Relaxed point defects in BiPr7O8I8 (P4mm)

Each is one defect in a periodic cell, named by the atoms that it adds and removes. Nearby atoms may have rearranged, and its site needn't be the most stable one. Unless it was free, the lattice is the bulk crystal's, which may come from another functional.

One interstitial Bi atom (Bi3I16O16Pr14, charge +2, atomic moments summing to 0.8 μB), loosely relaxed in r2SCAN+rVV10:
49
Lattice="-8.183 -8.183 0 8.183 -8.183 0 0 -8.183 9.2128" pbc="T T T"
Bi 0.008 -8.182 0.45
Bi 0.004 -16.364 1.066
Pr -4.088 -12.275 1.093
Pr 0.005 -12.293 1.1
Pr 4.095 -12.27 1.093
Pr -4.109 -8.181 1.104
Pr 4.115 -8.181 1.093
Pr 0.005 -4.069 1.101
I -2.089 -14.282 2.996
I 2.093 -14.262 2.997
I -6.087 -10.281 2.994
I 6.089 -10.262 2.997
I -2.126 -10.305 3.11
I 2.114 -10.292 3.086
I -2.126 -6.055 3.11
I 2.116 -6.07 3.088
Bi -0.024 -8.18 3.466
I 0.001 -20.538 6.046
I -4.166 -16.363 6.05
I 0.003 -16.366 6.015
I 4.18 -16.366 6.049
I -4.091 -12.274 6.049
I 4.091 -12.272 6.05
I 0 -12.189 6.047
I 0.015 -8.182 6.505
Pr -2.096 -18.464 7.835
Pr 2.107 -18.467 7.828
Pr -2.096 -14.264 7.835
Pr 2.106 -14.262 7.829
Pr -6.104 -14.293 7.989
Pr 6.121 -14.294 7.988
Pr -2.062 -10.252 7.989
Pr 2.078 -10.252 7.99
O 0.006 -18.501 8.975
O -2.131 -16.364 8.982
O 2.141 -16.365 8.968
O 0.006 -14.228 8.977
O -2.043 -20.441 9.135
O 2.053 -20.441 9.133
O -4.072 -18.411 9.137
O 4.082 -18.413 9.13
O -4.072 -14.316 9.137
O 4.082 -14.315 9.13
O -2.042 -12.287 9.135
O 2.053 -12.288 9.135
O 0.006 -22.534 9.179
O -6.166 -16.364 9.179
O 6.178 -16.364 9.176
O 0.006 -10.194 9.18

O in place of one I atom (Bi2I15O17Pr14, charge -1), loosely relaxed in r2SCAN+rVV10:
48
Lattice="-8.183 -8.183 0 8.183 -8.183 0 0 -8.183 9.2128" pbc="T T T"
O -0.036 -10.353 0.051
O -0.037 -6.015 0.063
O 2.2 -8.188 0.178
Bi -0.003 -8.187 0.77
Bi 0.015 -16.367 0.999
Pr -4.113 -12.296 1.129
Pr 4.075 -12.26 1.129
Pr -0.005 -12.324 1.201
Pr -4.126 -8.184 1.158
Pr -0.005 -4.043 1.207
Pr 4.171 -8.184 1.258
I 2.043 -14.336 3.025
I -2.101 -10.262 3.026
I 2.09 -10.303 3.049
I -6.13 -10.212 3.022
I -2.096 -6.1 3.025
I -2.021 -14.317 3.069
I 6.15 -10.24 3.083
I 2.079 -6.07 3.065
I -0.016 -20.356 6.086
I -3.987 -16.368 6.084
I 4 -16.372 6.085
I -0.011 -12.39 6.088
I -4.108 -12.25 6.13
I 4.086 -12.303 6.128
I -0.013 -8.184 6.053
O 0.251 -16.354 7.738
Pr -2.015 -18.405 8.009
Pr 1.965 -18.292 8.028
Pr 1.96 -14.446 8.029
Pr -6.122 -14.279 7.954
Pr -2.009 -14.335 8.009
Pr 6.099 -14.313 7.972
Pr 2.058 -10.276 7.955
Pr -2.081 -10.245 7.974
O -0.001 -22.548 9.135
O -4.107 -18.414 9.142
O -6.18 -16.368 9.118
O -4.105 -14.322 9.14
O -0.001 -10.186 9.138
O -2.047 -20.483 9.158
O 2.021 -20.457 9.158
O 4.103 -18.385 9.175
O -2.146 -16.37 9.175
O 6.19 -16.368 9.152
O 4.103 -14.352 9.175
O -2.044 -12.256 9.159
O 2.017 -12.278 9.161

O in place of one Pr atom (Bi2I16O17Pr13, charge +1), loosely relaxed in r2SCAN+rVV10:
48
Lattice="-8.183 -8.183 0 8.183 -8.183 0 0 -8.183 9.2128" pbc="T T T"
O 0.09 -10.182 0.048
O 0.073 -14.293 0.086
O -1.992 -12.262 0.121
O -4.082 -10.195 0.089
O -6.233 -8.211 0.146
O -1.966 -8.196 0.083
O 1.96 -8.059 0.099
O -0.034 -6.149 0.114
O 4.109 -6.076 0.08
O 1.984 -4.056 0.14
O 6.214 -8.052 0.184
O -0.042 -1.919 0.191
Pr 0.039 -12.195 1.136
Bi 0.018 -16.331 1.191
Bi -0.052 -8.075 1.199
Pr -4.119 -12.215 1.268
Pr -4.064 -8.156 1.302
Pr 4.051 -8.064 1.273
Pr -0.108 -4.076 1.321
I 3.52 -11.768 2.767
I -1.894 -10.311 3.118
I -2.018 -6.237 3.135
I 1.982 -6.169 3.136
I 1.889 -14.09 3.241
I -6.116 -10.21 3.201
I 5.958 -10.102 3.186
I -2.38 -14.099 3.599
I -4.091 -12.726 5.725
I -4.184 -16.608 6.147
I 4.111 -16.304 6.122
I -0.002 -20.429 6.168
I -0.058 -16.255 6.172
I 0.039 -12.18 6.234
I -0.045 -8.2 6.238
I 4.13 -12.306 6.339
Pr 2.087 -18.156 7.97
Pr -6.079 -14.492 7.977
O -4.853 -12.128 8.014
Pr -2.032 -18.381 8.1
Pr 6.165 -14.288 8.087
Pr 2.015 -14.231 8.117
Pr 2.007 -10.238 8.147
Pr -2.118 -14.235 8.167
Pr -2.115 -10.186 8.204
O 2.094 -20.42 8.767
O 4.043 -18.005 9.143
O -4.141 -14.633 9.09
O -1.887 -12.216 9.15

O in place of one Pr atom (Bi2I16O17Pr13, charge +3), loosely relaxed in r2SCAN+rVV10:
48
Lattice="-8.183 -8.183 0 8.183 -8.183 0 0 -8.183 9.2128" pbc="T T T"
O 0.014 -10.181 0.066
O -1.981 -8.169 0.051
O 1.827 -8 0.099
O 0.191 -6.351 0.101
O 4.281 -6.154 0.103
O 2.038 -3.879 0.168
Bi 0.016 -16.344 1.019
Pr -4.096 -12.307 1.106
Pr 4.1 -12.271 1.116
Pr 0.01 -12.342 1.156
Pr -4.14 -8.173 1.166
Pr 4.18 -8.073 1.197
Pr 0.088 -4.01 1.212
Bi -0.226 -8.415 1.378
I 2.082 -10.218 3.032
I -2.023 -6.099 3.023
I -1.985 -14.318 3.143
I 2.119 -14.227 3.097
I -2.113 -10.3 3.138
I 6.126 -10.238 3.117
I 2.094 -6.045 3.143
I -6.121 -10.185 3.156
I 4.109 -12.149 5.978
I -0.002 -8.229 6.029
I 0.03 -20.43 6.087
I 0.086 -16.358 6.056
I -4.036 -16.307 6.07
I 4.055 -16.348 6.093
I -4.062 -12.256 6.102
I 0.059 -12.338 6.146
Pr -6.133 -14.325 7.948
Pr -2.035 -18.415 8.005
Pr 2.044 -18.404 8.002
Pr -2.024 -14.328 8.004
Pr 6.082 -14.308 7.96
Pr 2.063 -10.289 7.995
Pr -2.041 -10.233 7.998
O 1.333 -15.036 8.568
O 0 -22.551 9.134
O 2.039 -20.452 9.137
O -1.984 -20.438 9.139
O -4.073 -14.332 9.125
O -4.048 -18.35 9.161
O 4.056 -18.337 9.192
O -6.173 -16.361 9.156
O 6.205 -16.374 9.179
O -1.974 -12.317 9.184
O -0.019 -10.159 9.194

O in place of one Pr atom (Bi2I16O17Pr13, charge -1), loosely relaxed in r2SCAN+rVV10:
48
Lattice="-8.183 -8.183 0 8.183 -8.183 0 0 -8.183 9.2128" pbc="T T T"
O -2.006 -12.256 -0.001
O 2.034 -12.283 0.018
O 4.124 -10.251 0.018
O -4.052 -10.171 0.027
O -0.012 -10.235 0.033
O -6.171 -8.179 0.037
O 6.193 -8.202 0.007
O -4.121 -6.153 0.023
O -0.019 -1.971 0.015
O 1.994 -8.377 0.154
O 4.269 -6.147 0.171
O 2.023 -3.885 0.175
Bi -0.027 -16.356 1.099
Bi 0.091 -8.322 1.117
Pr -4.127 -12.322 1.173
Pr -0.018 -12.314 1.22
Pr 4.104 -12.275 1.209
Pr -4.074 -8.182 1.233
Pr 4.056 -8.123 1.181
Pr 0.064 -4.02 1.208
I -2.019 -6.09 3.024
I 2.109 -14.287 3.092
I -2.063 -10.258 3.081
I 2.036 -10.291 3.123
I -6.118 -10.208 3.132
I 6.105 -10.231 3.074
I 2.039 -6.108 3.072
I -2.003 -14.289 3.15
I 0.103 -16.402 6.129
I -4.09 -16.345 6.149
I 0.025 -8.182 6.118
I 0.023 -20.447 6.158
I 4.137 -16.393 6.195
I -4.085 -12.295 6.152
I 0.092 -12.234 6.162
I 4.14 -12.231 6.187
O 0.294 -14.345 7.648
Pr -2.062 -18.427 8.038
Pr 2.1 -18.406 8.043
Pr -2.139 -14.323 8.006
Pr 6.04 -14.312 8.033
Pr -2.054 -10.224 8.03
Pr -6.155 -14.325 8.054
Pr 2.089 -10.259 8.067
O 0.052 -14.368 9.102
O -0.021 -22.549 9.209
O -1.981 -16.344 9.189
O -2.004 -12.304 9.188

O in place of one Pr atom (Bi2I16O17Pr13, charge -3), loosely relaxed in r2SCAN+rVV10:
48
Lattice="-8.183 -8.183 0 8.183 -8.183 0 0 -8.183 9.2128" pbc="T T T"
O -0.001 -14.357 0.115
O -1.998 -12.344 0.127
O 2.025 -12.253 0.112
O 0.022 -10.246 0.14
O 4.089 -10.2 0.113
O 1.992 -8.185 0.11
O 6.184 -8.186 0.109
O -0.001 -6.169 0.117
O 4.089 -6.16 0.084
O -4.092 -5.952 0.08
O 2 -4.162 0.124
O -2.026 -4.07 0.116
O -0.024 -2.058 0.137
Bi 0.122 -16.367 1.165
Bi -0.118 -8.182 1.167
Pr 0.021 -12.314 1.338
Pr 4.09 -12.311 1.339
Pr -4.092 -12.247 1.295
Pr 4.089 -8.176 1.29
Pr -0.022 -4.128 1.337
I 2.014 -14.277 3.131
I -6.157 -10.31 3.081
I -2.022 -10.303 3.086
I -2.012 -6.103 3.129
I -2.114 -14.352 3.2
I 2.074 -10.256 3.161
I 6.113 -10.249 3.16
I 2.115 -6.161 3.2
I -4.096 -16.902 5.924
I 0.012 -16.401 6.179
I 4.082 -12.323 6.154
I -4.098 -12.046 6.232
I -0.015 -8.217 6.182
I 0.007 -20.482 6.273
I 4.087 -16.322 6.261
I -0.016 -12.309 6.274
O -4.092 -15.115 6.682
Pr -5.998 -14.341 8.145
Pr -2.184 -14.342 8.146
Pr 2.016 -14.337 8.145
Pr 6.167 -14.337 8.147
Pr -2.058 -18.463 8.181
Pr 2.04 -18.427 8.163
Pr 2.062 -10.282 8.183
Pr -2.041 -10.245 8.164
O -4.089 -18.648 9.126
O -6.333 -16.395 9.11
O -1.845 -16.394 9.108

O in place of one Pr atom (Bi2I16O17Pr13, charge -5), loosely relaxed in r2SCAN+rVV10:
48
Lattice="-8.183 -8.183 0 8.183 -8.183 0 0 -8.183 9.2128" pbc="T T T"
O 4.339 -6.119 0.131
O 2.073 -3.85 0.123
O 0.076 -10.376 0.253
O 2.162 -8.277 0.29
O -2.191 -8.11 0.255
O -0.094 -6.023 0.289
Bi 0.019 -16.352 1.044
Pr 4.138 -12.227 1.036
Bi 0.11 -8.074 0.982
Pr -4.067 -12.255 1.101
Pr 4.165 -8.113 1.183
Pr 0.079 -4.02 1.176
Pr 0.048 -12.322 1.262
Pr -4.139 -8.138 1.263
I 2.141 -14.225 3.048
I 6.111 -10.268 2.956
I -2.061 -14.217 3.094
I -6.019 -10.257 3.088
I 2.188 -10.324 3.142
I -2.064 -10.25 3.111
I -2.128 -6.008 3.138
I 2.142 -6.037 3.123
I -0.05 -16.458 5.271
I 0.062 -8.129 6.085
I 0.064 -20.413 6.162
I -4.034 -16.301 6.16
I 4.138 -16.305 6.191
I -4.069 -12.242 6.16
I 0.056 -12.238 6.192
I 4.246 -12.126 6.22
Pr -2.034 -10.217 7.948
Pr 1.907 -18.141 8.049
Pr -6.072 -14.257 8.003
Pr 6.118 -14.24 8.018
Pr 2.134 -10.252 8.013
Pr -1.853 -18.223 8.14
O -0.144 -16.515 8.093
Pr -1.784 -14.456 8.059
O 4.131 -18.353 9.108
O -4.057 -14.308 9.149
O -1.985 -12.233 9.108
O 0.021 -10.107 9.144
O 0.041 -22.539 9.187
O -1.94 -20.406 9.198
O 2.061 -20.428 9.15
O -4.035 -18.311 9.198
O 6.26 -16.352 9.151
O -6.169 -16.33 9.185

O in place of one Pr atom (Bi2I16O17Pr13, charge +2, atomic moments summing to 0.7 μB), loosely relaxed in r2SCAN+rVV10:
48
Lattice="-8.183 -8.183 0 8.183 -8.183 0 0 -8.183 9.2128" pbc="T T T"
O 4.014 -9.846 0.023
O 0.059 -14.293 0.076
O -2.011 -12.251 0.098
O -4.093 -10.198 0.052
O 0.09 -10.164 0.065
O -6.238 -8.219 0.11
O -1.975 -8.189 0.091
O 1.948 -8.057 0.101
O -0.042 -6.145 0.124
O 4.089 -6.072 0.074
O 1.987 -4.051 0.106
O 6.195 -8.052 0.192
O -0.043 -1.922 0.159
Pr -0.007 -12.207 1.125
Bi 0.021 -16.337 1.168
Bi -0.031 -8.103 1.155
Pr -4.134 -12.202 1.26
Pr -4.094 -8.193 1.283
Pr 4.049 -8.031 1.296
Pr -0.061 -4.055 1.303
I 3.866 -12.006 2.613
I -1.91 -10.236 3.125
I 1.925 -6.168 3.145
I 1.944 -14.129 3.191
I -6.124 -10.213 3.196
I 6.057 -10.126 3.203
I -2.092 -6.142 3.286
I -2.376 -14.029 3.604
I -4.113 -12.713 5.731
I -4.186 -16.589 6.145
I 0.016 -20.408 6.203
I -0.06 -16.257 6.169
I 4.105 -16.329 6.159
I 0.003 -12.179 6.232
I -0.091 -8.177 6.223
I 4.118 -12.306 6.35
Pr 2.091 -18.162 7.973
Pr -6.078 -14.482 7.975
O -4.838 -12.134 8.046
Pr -2.045 -18.363 8.076
Pr 6.147 -14.294 8.078
Pr 2 -14.228 8.092
Pr 1.996 -10.237 8.094
Pr -2.125 -14.232 8.171
Pr -2.144 -10.199 8.234
O 2.117 -20.412 8.814
O -4.146 -14.621 9.124
O -1.908 -12.223 9.205

O in place of one Pr atom (Bi2I16O17Pr13, charge -2, atomic moments summing to 0.7 μB), loosely relaxed in r2SCAN+rVV10:
48
Lattice="-8.183 -8.183 0 8.183 -8.183 0 0 -8.183 9.2128" pbc="T T T"
O -0.001 -14.359 0.117
O -1.999 -12.339 0.121
O 2.025 -12.255 0.109
O 0.02 -10.242 0.14
O 4.089 -10.195 0.108
O 1.99 -8.185 0.108
O 6.188 -8.185 0.107
O -0.001 -6.173 0.115
O 4.09 -6.164 0.076
O -4.093 -5.963 0.09
O 2 -4.159 0.117
O -2.028 -4.073 0.108
O -0.026 -2.057 0.133
Bi 0.098 -16.371 1.144
Bi -0.096 -8.184 1.145
Pr -4.092 -12.251 1.267
Pr 0.021 -12.313 1.312
Pr 4.09 -12.303 1.317
Pr 4.091 -8.175 1.274
Pr -0.023 -4.128 1.306
I -6.122 -10.327 3.138
I -2.097 -14.328 3.224
I 2.043 -14.264 3.171
I -2.064 -10.307 3.15
I 2.058 -10.269 3.176
I 6.124 -10.267 3.187
I -2.035 -6.094 3.185
I 2.106 -6.138 3.227
I -4.094 -16.901 5.905
I 0.015 -16.398 6.177
I 4.085 -12.325 6.159
I -4.093 -12.058 6.219
I -0.015 -8.215 6.18
I 0.01 -20.48 6.264
I 4.09 -16.322 6.266
I -0.02 -12.31 6.265
O -4.095 -15.127 6.684
Pr 2.041 -18.429 8.149
Pr -2.19 -14.352 8.138
Pr -5.995 -14.35 8.139
Pr 2.017 -14.336 8.128
Pr 6.168 -14.334 8.132
Pr -2.043 -10.246 8.148
Pr -2.061 -18.454 8.17
Pr 2.063 -10.274 8.17
O -4.091 -18.636 9.132
O -6.336 -16.397 9.123
O -1.847 -16.396 9.124

O in place of one Pr atom (Bi2I16O17Pr13, charge -4, atomic moments summing to 0.8 μB), loosely relaxed in r2SCAN+rVV10:
48
Lattice="-8.183 -8.183 0 8.183 -8.183 0 0 -8.183 9.2128" pbc="T T T"
O -0.016 -14.371 0.116
O -2.008 -12.344 0.104
O 2.039 -12.258 0.104
O 0.012 -10.251 0.114
O 4.09 -10.198 0.131
O 2.001 -8.196 0.119
O 6.175 -8.196 0.118
O 0.016 -6.181 0.12
O 4.089 -6.179 0.103
O 2.009 -4.162 0.102
O -2.038 -4.072 0.106
O -0.015 -2.061 0.109
O -4.091 -5.982 0.195
Bi 0.122 -16.372 1.15
Bi -0.118 -8.185 1.155
Pr -4.093 -12.254 1.279
Pr 0.017 -12.32 1.3
Pr 4.09 -8.183 1.315
Pr -0.021 -4.133 1.301
Pr 4.091 -12.303 1.362
I 1.99 -14.283 3.148
I -6.147 -10.31 3.072
I -2.034 -10.295 3.073
I -2.108 -14.33 3.203
I 2.041 -10.273 3.15
I 6.14 -10.264 3.155
I -1.998 -6.118 3.151
I 2.109 -6.147 3.209
I -4.094 -17.016 5.949
I 0.049 -16.407 6.187
I 4.085 -12.507 6.201
I -4.1 -11.887 6.188
I -0.05 -8.226 6.185
I 0.016 -20.498 6.282
I 4.086 -16.314 6.279
I -0.027 -12.32 6.281
O -4.087 -14.722 6.694
Pr -2.085 -18.45 8.145
Pr -5.923 -14.362 8.129
Pr -2.256 -14.363 8.131
Pr 2.021 -14.352 8.147
Pr 6.163 -14.351 8.148
Pr 2.089 -10.272 8.144
Pr 2.046 -18.43 8.171
Pr -2.047 -10.247 8.168
O -4.09 -18.649 9.134
O -6.334 -16.407 9.108
O -1.843 -16.404 9.109

O in place of one Bi atom (BiI16O17Pr14, charge +1, atomic moments summing to 1.4 μB), loosely relaxed in r2SCAN+rVV10:
48
Lattice="-8.183 -8.183 0 8.183 -8.183 0 0 -8.183 9.2128" pbc="T T T"
O -1.978 -12.332 0.039
O 4.033 -10.257 0.038
O -4.144 -10.159 0.036
O 1.993 -8.19 0.044
O -0.002 -6.199 0.038
O 4.058 -6.135 0.034
O -2.076 -4.151 0.032
O 2.057 -4.124 0.018
O 0.003 -10.192 0.059
O -2.011 -8.188 0.071
O 0.597 -15.771 0.604
Bi 0.016 -8.171 1.125
Pr -4.103 -12.279 1.2
Pr 0.03 -12.261 1.238
Pr 4.067 -12.297 1.154
Pr -4.081 -8.16 1.245
Pr 4.107 -8.2 1.221
Pr -0.01 -4.065 1.209
I -1.993 -14.337 3.084
I 2.012 -14.33 3.102
I -2.074 -10.272 3.115
I 2.063 -10.338 3.119
I 6.123 -10.292 3.141
I -6.171 -10.178 3.052
I -2.111 -6.121 3.142
I 2.081 -6.064 3.133
I 4.037 -16.359 6.136
I 0.006 -12.352 6.125
I -4.023 -12.208 6.107
I -0.009 -8.196 6.118
I -0.037 -20.47 6.186
I -4.094 -16.396 6.178
I -0.038 -16.413 6.155
I 4.108 -12.273 6.203
Pr -6.015 -14.206 7.795
Pr 2.047 -18.395 8.031
Pr -2.028 -14.325 8.037
Pr 2.048 -14.326 8.043
Pr -2.06 -18.433 8.091
Pr 6.081 -14.438 8.068
Pr 1.943 -10.284 8.053
Pr -2.017 -10.191 8.111
O 2.002 -20.49 9.149
O 5.946 -16.371 9.14
O -0.002 -10.426 9.101
O 0.191 -22.701 9.196
O -6.327 -16.189 9.192
O -4.124 -14.372 9.163

O in place of one Bi atom (BiI16O17Pr14, charge +3, atomic moments summing to 1.5 μB), loosely relaxed in r2SCAN+rVV10:
48
Lattice="-8.183 -8.183 0 8.183 -8.183 0 0 -8.183 9.2128" pbc="T T T"
O -2.001 -12.395 0.041
O -4.179 -10.198 0.044
O -0.013 -10.232 0.009
O 4.018 -6.192 0.013
O -0.037 -2.259 0.032
O 4.018 -10.292 0.074
O -2.037 -8.249 0.073
O 5.962 -8.203 0.13
O -2.094 -4.18 0.099
O 0.687 -15.729 0.661
Pr 4.007 -12.391 1.138
Pr -4.176 -12.312 1.138
Bi -0.019 -8.214 1.084
Pr 0.069 -12.267 1.159
Pr -4.106 -8.185 1.239
Pr 3.895 -8.232 1.189
Pr 0.008 -4.195 1.217
I -1.286 -16.622 2.807
I 2.031 -14.315 3.141
I -6.167 -10.264 3.092
I -2.14 -6.147 3.119
I 2.153 -10.421 3.153
I 2.119 -6.132 3.157
I -1.962 -13.899 3.308
I -2.068 -10.67 3.252
I -0.091 -16.446 6.122
I -0.074 -20.517 6.169
I -4.097 -16.45 6.156
I 4.091 -16.415 6.172
I -4.037 -12.254 6.152
I -0.008 -12.339 6.205
I 4.085 -12.297 6.198
I -0.05 -8.249 6.159
Pr -6.032 -14.259 7.714
Pr 2.028 -14.35 7.947
Pr 2.046 -18.46 7.956
Pr -2.065 -14.359 8.041
Pr -2.105 -18.488 8.066
Pr 6.066 -14.459 8.072
Pr 1.881 -10.305 8.074
Pr -2.02 -10.252 8.17
O 2.009 -20.538 9.09
O 1.919 -16.417 9.149
O -4.155 -14.428 9.145
O 0.188 -22.735 9.191
O -6.319 -16.213 9.163
O -0.014 -14.45 9.21
O 2.006 -12.368 9.193

O in place of one Bi atom (BiI16O17Pr14, charge -1), loosely relaxed in r2SCAN+rVV10:
48
Lattice="-8.183 -8.183 0 8.183 -8.183 0 0 -8.183 9.2128" pbc="T T T"
O -1.97 -12.327 0.046
O 4.032 -10.264 0.038
O -4.143 -10.156 0.043
O 1.996 -8.186 0.047
O 0.001 -6.187 0.046
O 4.057 -6.127 0.032
O -2.075 -4.152 0.04
O 2.058 -4.125 0.033
O 0.003 -10.204 0.07
O -2.019 -8.185 0.069
O 0.513 -15.855 0.457
Bi 0.01 -8.175 1.147
Pr -4.097 -12.282 1.236
Pr 4.075 -12.295 1.216
Pr 4.128 -8.2 1.236
Pr -0.014 -4.057 1.24
Pr 0.037 -12.294 1.276
Pr -4.107 -8.149 1.279
I -2.034 -14.319 3.024
I -6.122 -10.219 3.019
I 2.08 -14.291 3.073
I -2.061 -10.252 3.075
I 2.042 -10.267 3.086
I 6.085 -10.286 3.058
I -2.067 -6.154 3.092
I 2.067 -6.115 3.108
I 4.025 -16.36 6.137
I 0.01 -12.349 6.139
I -4.03 -12.227 6.12
I -0.004 -8.193 6.132
I -0.02 -20.457 6.182
I -4.092 -16.391 6.175
I -0.041 -16.41 6.16
I 4.1 -12.262 6.214
Pr -6.018 -14.207 7.835
Pr -2.062 -18.433 8.116
Pr 2.047 -18.395 8.055
Pr 6.088 -14.425 8.078
Pr -2.027 -14.322 8.059
Pr 2.05 -14.32 8.059
Pr 1.942 -10.278 8.076
Pr -2.011 -10.197 8.127
O 5.93 -16.369 9.11
O 0.001 -10.436 9.114
O 0.184 -22.683 9.18
O 2.003 -20.485 9.166
O -6.315 -16.187 9.181
O -4.116 -14.367 9.168

O in place of one Bi atom (BiI16O17Pr14, charge -3), loosely relaxed in r2SCAN+rVV10:
48
Lattice="-8.183 -8.183 0 8.183 -8.183 0 0 -8.183 9.2128" pbc="T T T"
O 0.004 -14.12 0.097
O -2.04 -12.244 0.114
O 2.046 -12.245 0.116
O -4.069 -10.271 0.124
O 4.071 -10.268 0.121
O 0.004 -10.164 0.098
O -2.018 -8.188 0.107
O 2.024 -8.189 0.109
O 0.004 -6.2 0.08
O -4.087 -6.147 0.105
O 4.09 -6.149 0.106
O -2.065 -4.17 0.13
O 2.072 -4.17 0.133
Bi 0.004 -8.177 1.172
Pr -4.071 -12.314 1.307
Pr 0.002 -12.293 1.331
Pr 4.074 -12.314 1.305
Pr -4.194 -8.194 1.258
Pr 4.194 -8.194 1.261
Pr 0.002 -4.083 1.296
I -2.077 -14.327 3.115
I 2.088 -14.324 3.113
I -6.131 -10.27 3.077
I 6.136 -10.272 3.074
I -2.101 -10.256 3.163
I 2.108 -10.276 3.166
I -2.056 -6.168 3.2
I 2.051 -6.144 3.195
I 0.003 -8.736 5.924
I -0.001 -20.228 6.212
I -4.072 -16.407 6.199
I 4.082 -16.407 6.203
I 0.006 -16.32 6.234
I -0.001 -12.328 6.154
I -4.11 -12.309 6.256
I 4.108 -12.302 6.255
O 0.002 -6.923 6.637
Pr 2.072 -18.438 8.148
Pr -2.091 -14.329 8.137
Pr 2.1 -14.328 8.136
Pr -2.065 -18.436 8.15
Pr -6.275 -14.368 8.158
Pr 6.281 -14.369 8.161
Pr -2.018 -10.253 8.2
Pr 2.025 -10.255 8.198
O -5.994 -16.396 9.119
O 5.997 -16.397 9.125
O 0.004 -10.481 9.162

O in place of one Bi atom (BiI16O17Pr14, charge +2, atomic moments summing to 0.7 μB), loosely relaxed in r2SCAN+rVV10:
48
Lattice="-8.183 -8.183 0 8.183 -8.183 0 0 -8.183 9.2128" pbc="T T T"
O -1.985 -12.381 0.025
O 4.034 -10.29 0.048
O -4.164 -10.173 0.06
O 0.001 -10.229 0.062
O -2.022 -8.229 0.134
O 0.001 -6.233 0.06
O -2.085 -4.159 0.103
O 0.543 -15.822 0.55
Pr 4.017 -12.365 1.13
Pr -4.144 -12.305 1.119
Bi 0.02 -8.202 1.122
Pr 4.023 -8.2 1.114
Pr 0.058 -12.311 1.164
Pr 0.013 -4.135 1.209
Pr -4.114 -8.167 1.265
I -1.612 -16.984 3.084
I 2.007 -14.348 3.118
I 2.185 -10.399 3.131
I -6.158 -10.259 3.102
I -2.14 -6.071 3.139
I -2.042 -10.788 3.241
I 2.144 -6.09 3.153
I -1.96 -14.205 3.307
I 4.014 -16.397 6.083
I -0.006 -8.23 6.087
I -0.045 -20.46 6.151
I -4.087 -16.423 6.217
I 0.007 -12.35 6.194
I -4.042 -12.273 6.172
I 4.087 -12.238 6.193
I -0.014 -16.398 6.292
Pr -6.044 -14.263 7.754
Pr 2.048 -18.431 7.987
Pr 6.061 -14.447 7.967
Pr 2.024 -14.334 7.969
Pr -2.073 -18.456 8.104
Pr -2.04 -14.348 8.083
Pr 1.9 -10.28 8.063
Pr -2.015 -10.211 8.106
O 2.007 -20.529 9.099
O 5.9 -16.356 9.06
O 0.159 -22.725 9.163
O 1.949 -16.394 9.198
O -6.347 -16.204 9.199
O -4.15 -14.423 9.167
O 4.029 -14.325 9.181
O 2.018 -12.332 9.2
O -0.026 -10.434 9.179

O in place of one Bi atom (BiI16O17Pr14, charge +4, atomic moments summing to 0.7 μB), loosely relaxed in r2SCAN+rVV10:
48
Lattice="-8.183 -8.183 0 8.183 -8.183 0 0 -8.183 9.2128" pbc="T T T"
O -1.996 -12.397 0.033
O -4.185 -10.195 0.043
O -0.017 -10.229 0.01
O -0.018 -6.263 0
O 4.011 -6.192 0.011
O -0.026 -2.247 0.032
O 4.016 -10.292 0.08
O -2.032 -8.25 0.065
O 5.969 -8.194 0.131
O -2.098 -4.178 0.097
O 0.678 -15.735 0.632
Pr 4.007 -12.395 1.145
Pr -4.165 -12.313 1.126
Bi -0.026 -8.212 1.084
Pr 0.065 -12.245 1.164
Pr -4.075 -8.188 1.243
Pr 3.892 -8.232 1.186
Pr -0.002 -4.193 1.213
I -1.311 -16.626 2.807
I -2.139 -6.16 3.137
I 2.067 -14.393 3.155
I 2.139 -10.404 3.169
I -6.176 -10.334 3.163
I 2.122 -6.073 3.208
I -1.938 -13.883 3.304
I -2.067 -10.669 3.263
I -4.096 -16.453 6.141
I -0.094 -16.452 6.11
I -4.036 -12.228 6.136
I -0.082 -20.511 6.166
I 4.088 -16.415 6.159
I -0.012 -12.334 6.201
I 4.08 -12.302 6.184
I -0.038 -8.225 6.177
Pr -6.005 -14.234 7.68
Pr 2.017 -14.354 7.944
Pr 2.042 -18.459 7.96
Pr -2.062 -14.358 8.035
Pr -2.105 -18.489 8.052
Pr 6.042 -14.449 8.057
Pr 1.89 -10.33 8.059
Pr -2.021 -10.252 8.177
O 2.003 -20.548 9.097
O -4.16 -14.436 9.142
O 0.196 -22.746 9.173
O 1.915 -16.416 9.155
O -6.327 -16.2 9.164
O 2.006 -12.372 9.199

O in place of one Bi atom (BiI16O17Pr14, charge -2, atomic moments summing to 0.7 μB), relaxed in r2SCAN+rVV10:
48
Lattice="-8.183 -8.183 0 8.183 -8.183 0 0 -8.183 9.2128" pbc="T T T"
O 0.001 -14.131 0.111
O -2.04 -12.243 0.112
O 2.046 -12.247 0.108
O -4.069 -10.271 0.117
O 4.069 -10.269 0.114
O 0.005 -10.162 0.1
O -2.014 -8.188 0.103
O 2.018 -8.188 0.102
O -4.088 -6.152 0.095
O 0.004 -6.205 0.074
O 4.089 -6.151 0.097
O -2.065 -4.172 0.121
O 2.072 -4.171 0.122
Pr -4.177 -8.196 1.247
Bi 0.004 -8.178 1.16
Pr 4.175 -8.196 1.246
Pr -4.071 -12.315 1.278
Pr 0.004 -12.287 1.317
Pr 4.074 -12.316 1.276
Pr 0.003 -4.094 1.279
I -2.044 -14.343 3.148
I 2.047 -14.343 3.149
I -6.159 -10.254 3.118
I 6.174 -10.24 3.113
I -2.099 -10.274 3.188
I 2.125 -10.293 3.194
I -2.063 -6.14 3.212
I 2.066 -6.127 3.229
I -0.002 -8.723 5.92
I -0.004 -20.239 6.218
I -4.071 -16.401 6.195
I 4.084 -16.395 6.201
I -0.001 -16.32 6.235
I -4.106 -12.315 6.243
I 0 -12.325 6.157
I 4.103 -12.288 6.238
O -0.004 -6.923 6.661
Pr -2.058 -18.435 8.137
Pr 2.066 -18.437 8.132
Pr -2.086 -14.332 8.121
Pr 2.094 -14.331 8.118
Pr -6.282 -14.377 8.157
Pr 6.284 -14.375 8.161
Pr 2.019 -10.251 8.189
Pr -2.013 -10.249 8.193
O -5.988 -16.4 9.131
O 5.994 -16.399 9.139
O 0.003 -10.481 9.168
